Relaxed surfaces of Sr5Pt2AgCuSb4Cl2 (R3m)

Miller indices refer to the conventional cell with roughly a = 4.6 Å, c = 67.7 Å. A slab's termination, or an adsorbate's site, needn't be the most stable one. Unless it was free, the lattice is the bulk crystal's, which may come from another functional.

A (12-32) slab (7 Ag, 14 Cl, 7 Cu, 14 Pt, 28 Sb and 35 Sr atoms), relaxed in r2SCAN+rVV10 with the first 41 atoms held:
105
Lattice="12.0614 0 0 -5.1692 22.5708 0 0 0 26.5343" pbc="T T F"
Cl 3.446 12.238 11.226
Sb 6.031 2.161 11.28
Cu 3.446 15.732 11.38
Ag 6.031 6.496 11.471
Cl 6.031 10.122 11.631
Sb 3.446 20.125 11.574
Pt 8.615 2.066 11.773
Sr 6.031 13.423 11.776
Sb 8.615 6.671 11.976
Sr 6.031 17.936 11.976
Sr 6.031 22.394 12.172
Sr -0.862 4.267 12.368
Sb -3.446 15.621 12.371
Sr -0.862 8.866 12.571
Pt -3.446 20.148 12.571
Cl -0.862 12.172 12.717
Sb 1.723 2.095 12.77
Cu -0.862 15.666 12.871
Ag 1.723 6.43 12.962
Cl 1.723 10.056 13.122
Sb -0.862 20.059 13.065
Pt 4.308 2 13.264
Sr 1.723 13.357 13.267
Sb 4.308 6.605 13.467
Sr 1.723 17.871 13.466
Sr 1.723 22.328 13.663
Sr 6.892 4.201 13.859
Sb 4.308 15.555 13.862
Sr 6.892 8.8 14.062
Pt 4.308 20.082 14.062
Cl 6.892 12.106 14.208
Sb 9.477 2.029 14.261
Cu 6.892 15.601 14.362
Ag 9.477 6.364 14.452
Cl 9.477 9.99 14.612
Sb 6.892 19.993 14.556
Pt 0 1.934 14.755
Sr -2.585 13.292 14.758
Sb 0 6.539 14.958
Sr -2.585 17.805 14.957
Sr -2.585 22.263 15.154
Cl -0.009 12.454 8.011
Sb 2.597 2.323 8.079
Sr 0.18 4.413 8.229
Sr -4.834 22.439 8.169
Sr 0.44 9.571 8.292
Cl 3.02 10.531 8.384
Sb 0.269 20.277 8.441
Ag 2.994 6.674 8.573
Pt -2.275 20.41 8.586
Sb 5.603 6.88 8.754
Sr 2.605 13.55 8.917
Pt 4.999 2.136 8.987
Sr 2.671 18.044 9.206
Sb 5.015 15.74 9.322
Sr 7.596 4.335 9.43
Sr 2.55 22.547 9.438
Cl 7.76 12.205 9.567
Sb 10.306 2.242 9.723
Sr 7.735 9.138 9.665
Ag 10.302 6.623 9.894
Pt 5.329 20.466 9.869
Cl -1.628 10.197 10.066
Sb -4.24 19.875 10.085
Pt 0.928 2.166 10.18
Sb 0.904 6.907 10.247
Cu 7.329 15.814 10.224
Sr -1.759 13.422 10.288
Sr -1.558 18.007 10.513
Sr -1.654 22.468 10.683
Sr 3.539 4.295 10.763
Sb 0.836 15.629 10.868
Sr 3.559 8.947 10.98
Pt 0.855 20.189 11.021
Sr 2.582 4.176 15.025
Sb 0.052 15.4 15.316
Cl 2.551 11.915 15.648
Pt -0.037 19.979 15.618
Sr 2.704 8.803 15.671
Sb 5.022 1.89 15.832
Cu 2.635 15.459 15.821
Pt 7.586 1.856 15.929
Sb 2.569 20.004 16.035
Ag 5.188 6.18 16.121
Sr 5.129 13.13 16.235
Cl 5.263 9.97 16.265
Sr 5.129 17.702 16.349
Sr 5.181 22.21 16.407
Sb 7.869 6.498 16.615
Sr 10.166 4.047 16.727
Sb 7.688 15.443 16.811
Pt -4.036 20.207 16.793
Cu -1.892 15.503 16.888
Sr -1.68 8.825 16.995
Sb 0.82 1.884 17.245
Ag 1.452 6.046 17.234
Cl -1.814 11.867 17.316
Pt 3.223 2.765 17.449
Sr 0.843 12.943 17.628
Sr 0.91 17.63 17.645
Sb -1.671 19.798 17.613
Cl 0.948 9.767 17.833
Sb 3.778 5.151 18.248
Sb 3.193 15.272 18.315
Cu 5.664 15.35 18.257

A (12-35) slab (7 Ag, 14 Cl, 7 Cu, 14 Pt, 28 Sb and 35 Sr atoms), relaxed in r2SCAN+rVV10 with the first 40 atoms held:
105
Lattice="12.0614 0 0 -0.8615 22.6856 0 0 0 26.027" pbc="T T F"
Cl 3.446 11.98 11.029
Sr 10.338 22.215 11.157
Cl 6.031 9.841 11.294
Sb 8.615 6.375 11.412
Cu 3.446 15.456 11.413
Pt 0.862 19.948 11.408
Sr 11.2 3.951 11.645
Sr 6.031 13.126 11.656
Sb 1.723 1.757 11.903
Sb 3.446 19.826 11.895
Sr 11.2 8.526 12.15
Sr 6.031 17.617 12.151
Pt 4.308 1.63 12.39
Ag 1.723 6.07 12.379
Sb 8.615 15.28 12.394
Cl 11.2 11.816 12.512
Sr 6.031 22.052 12.641
Cl 1.723 9.678 12.777
Sb 4.308 6.211 12.895
Cu 11.2 15.293 12.896
Pt 8.615 19.784 12.891
Sr 6.892 3.787 13.128
Sr 1.723 12.963 13.139
Sb 9.477 1.593 13.387
Sb 11.2 19.663 13.378
Sr 6.892 8.363 13.633
Sr 1.723 17.453 13.635
Pt 0 1.466 13.873
Ag 9.477 5.907 13.862
Sb 4.308 15.117 13.877
Cl 6.892 11.652 13.996
Sr 1.723 21.888 14.124
Cl 9.477 9.514 14.26
Sb 0 6.048 14.378
Cu 6.892 15.129 14.379
Pt 4.308 19.621 14.374
Sr 2.585 3.624 14.611
Sr 9.477 12.799 14.623
Sb 5.169 1.43 14.87
Sb 6.892 19.499 14.861
Cl 0.003 12.373 7.881
Sr 0.491 9.441 7.974
Ag 2.877 6.692 8.137
Sb 5.497 6.766 8.074
Cl 3.043 10.488 8.089
Pt 5.427 1.751 8.211
Sr 7.173 22.607 8.545
Sr 7.434 4.186 8.602
Sb 10.313 2.582 8.663
Sr 2.612 13.433 8.787
Sb 0.492 19.834 8.778
Sr 3.662 18.413 8.862
Pt 9.999 20.235 8.999
Ag 10.349 5.495 9.226
Sr 7.694 8.88 9.297
Cl 7.719 12.036 9.37
Sb 5.048 15.549 9.371
Pt 0.554 1.932 9.66
Cl 10.376 9.96 9.683
Sb 0.761 6.69 9.753
Sr 2.571 22.478 9.765
Sr 3.358 4.027 9.991
Sr 10.257 13.151 10.136
Cu 1.048 17.695 10.123
Cu 7.372 15.593 10.246
Pt 5.326 20.448 10.209
Sb 7.829 19.815 10.313
Sb 6.137 1.915 10.607
Sr 3.514 8.684 10.605
Ag 5.932 6.255 10.735
Sr 10.246 17.735 10.748
Pt 8.782 1.898 10.766
Sb 0.819 15.341 10.906
Sr 9.411 17.305 15.026
Sr 2.727 8.292 15.197
Sb 0.037 14.886 15.284
Sr 9.716 21.815 15.323
Cl 2.638 11.398 15.415
Pt 7.837 1.161 15.482
Ag 5.132 5.579 15.593
Cu 2.598 14.912 15.778
Cl 5.301 9.338 15.941
Pt -0.157 19.405 15.933
Sr 10.344 3.357 16.009
Sb 7.92 5.795 16.113
Sr 5.176 12.663 16.215
Sb 2.466 19.335 16.301
Sb 0.93 1.216 16.384
Sr 10.422 8.17 16.546
Sr 5.055 16.955 16.615
Pt 3.398 1.901 16.742
Ag 1.301 5.48 16.715
Sb 7.667 14.869 16.793
Cu 10.128 14.907 16.81
Sr 4.781 21.589 16.867
Cl 10.261 11.197 17.067
Pt 7.886 20.437 17.091
Cl 0.983 9.075 17.438
Sr 0.854 12.268 17.436
Sr 6.541 3.134 17.476
Sb 3.547 4.39 17.718
Sb 10.067 19.25 17.742
Sb 8.509 0.264 17.845
Sr 0.751 16.922 17.801
Sb 3.084 14.607 18.229

A (10-17) slab (3 Ag, 6 Cl, 3 Cu, 6 Pt, 12 Sb and 15 Sr atoms), relaxed in r2SCAN+rVV10 with the first 18 atoms held:
45
Lattice="4.5588 0 0 -2.2794 24.358 0 0 0 27.7018" pbc="T T F"
Cl 0 5.54 11.996
Cu 0 11.714 12.317
Pt 2.279 21.458 12.601
Sr 2.279 14.274 12.692
Sr 0 24.015 12.977
Pt 0 16.841 13.065
Ag 0 2.18 13.369
Cl 0 8.476 13.64
Sb 2.279 17.277 14.309
Sr 2.279 10.092 14.401
Sb 2.279 2.86 14.512
Sr 0 19.898 14.66
Sb 0 12.647 14.779
Sr 0 5.412 14.891
Sb 2.279 22.521 15.01
Cl 2.279 7.033 15.651
Cu 2.279 13.207 15.972
Pt 0 22.951 16.255
Sb 2.279 18.76 8.083
Pt 0 19.684 9.092
Sr 2.279 22.115 9.207
Pt 2.279 16.504 9.378
Cl 2.279 6.953 9.82
Ag 2.279 0.235 9.91
Sb 0 16.089 10.506
Sb 0 1.371 10.647
Sr 0 8.59 10.757
Sr 2.279 3.947 11.121
Sb 2.279 11.197 11.207
Sb 0 21.146 11.315
Sr 2.279 18.609 11.41
Sr 0 15.787 16.228
Sr 0 1.271 16.591
Pt 2.279 18.305 16.754
Ag 2.279 3.821 17.059
Cl 2.279 9.865 17.293
Sr 2.279 21.294 17.942
Sr 0 11.357 18.074
Sb 0 18.821 18.072
Sb 0 4.365 18.389
Sb 2.279 13.925 18.466
Sr 2.279 6.95 18.572
Cu 0 14.504 19.196
Cl 0 8.634 19.544
Sr 2.279 17.013 19.504

A (21-37) slab (7 Ag, 14 Cl, 7 Cu, 14 Pt, 28 Sb and 35 Sr atoms), relaxed in r2SCAN+rVV10 with the first 43 atoms held:
105
Lattice="12.0614 0 0 -6.0307 22.8161 0 0 0 26.2628" pbc="T T F"
Pt 6.031 1.686 11.152
Sr 6.892 17.744 11.189
Sr 8.615 3.961 11.304
Pt -2.585 20.029 11.34
Ag -0.862 6.198 11.462
Cl 4.308 12.009 11.571
Sb 0 20.038 11.841
Sb 1.723 6.469 11.924
Sr 6.892 13.279 11.879
Sb -2.585 15.551 12.031
Sr 2.585 22.381 11.983
Sb 11.2 1.91 12.124
Sr 4.308 8.738 12.076
Cl 6.892 10.013 12.383
Cu 0 15.693 12.512
Pt 1.723 1.914 12.627
Sr 2.585 17.971 12.664
Sr 4.308 4.188 12.779
Pt 5.169 20.257 12.814
Ag 6.892 6.426 12.937
Cl 0 12.236 13.046
Sb -4.308 20.266 13.316
Sb 9.477 6.696 13.398
Sr 2.585 13.507 13.353
Sb 5.169 15.778 13.506
Sr -1.723 22.609 13.458
Sb 6.892 2.137 13.599
Sr 0 8.965 13.551
Cl 2.585 10.241 13.858
Cu 7.754 15.921 13.987
Pt 9.477 2.141 14.102
Sr -1.723 18.199 14.139
Sr 0 4.416 14.254
Pt 0.862 20.484 14.289
Ag 2.585 6.653 14.411
Cl 7.754 12.464 14.521
Sr -1.723 13.734 14.828
Sb 3.446 20.494 14.791
Sr 0 0.02 14.932
Sb 5.169 6.924 14.873
Sr 7.754 9.193 15.026
Sb 0.862 16.006 14.98
Sb 2.585 2.365 15.074
Sb 11.904 0.243 7.914
Cl 0.794 11.598 8.375
Pt 2.23 1.023 8.559
Sr 5.427 3.518 8.603
Pt 6.326 20.607 8.627
Ag 8.231 5.826 8.686
Sb -1.235 6.201 8.726
Sb -3.372 19.619 8.875
Sr 3.373 12.821 9.062
Sb 5.826 15.128 9.131
Sb 7.813 1.457 9.164
Sr 0.998 8.558 9.179
Cl 3.623 9.677 9.287
Sr -0.89 22.036 9.299
Sr 0.574 3.517 9.592
Pt 10.357 1.23 9.727
Cu -3.907 15.313 9.909
Sr -0.773 17.545 9.898
Cl 8.595 11.681 9.953
Ag 3.501 5.86 10.066
Pt 1.924 19.829 10.206
Sb 6.12 6.3 10.26
Sb 4.486 19.922 10.28
Sr -0.882 12.902 10.394
Sr 8.708 8.595 10.521
Sb 3.438 1.921 10.633
Sb 1.657 15.307 10.603
Cl -0.778 9.875 10.936
Sr -5.004 22.253 10.912
Cu 4.233 15.507 11.076
Cl -1.717 10.504 15.275
Cu 3.464 16.07 15.434
Pt 5.136 2.347 15.504
Sr 5.939 18.449 15.63
Sr 7.83 4.703 15.744
Pt -3.473 20.687 15.868
Ag -1.714 6.932 16.002
Cl 3.332 12.568 15.968
Sr 7.81 0.204 16.183
Sr 5.928 13.793 16.294
Sb -3.531 16.11 16.448
Sb -0.795 20.684 16.357
Sb 0.983 7.223 16.536
Sb 10.209 2.536 16.614
Sr 3.446 9.581 16.554
Cu -1.031 16.344 16.569
Pt 0.715 2.564 16.747
Cl 6.053 10.779 16.945
Sr 1.924 18.634 16.949
Sr 3.287 4.887 16.991
Pt 4.504 21.025 17.001
Ag 6.38 7.172 17.252
Sr 3.242 0.406 17.496
Cl -1.012 12.853 17.618
Sr 1.634 13.949 17.726
Sr -0.796 9.76 17.867
Sb 4.044 16.25 17.941
Cu 6.503 16.418 17.876
Sb -5.172 20.94 17.93
Sr -2.824 18.757 18.131
Sb 8.819 7.459 18.166
Cl 1.802 10.973 18.585
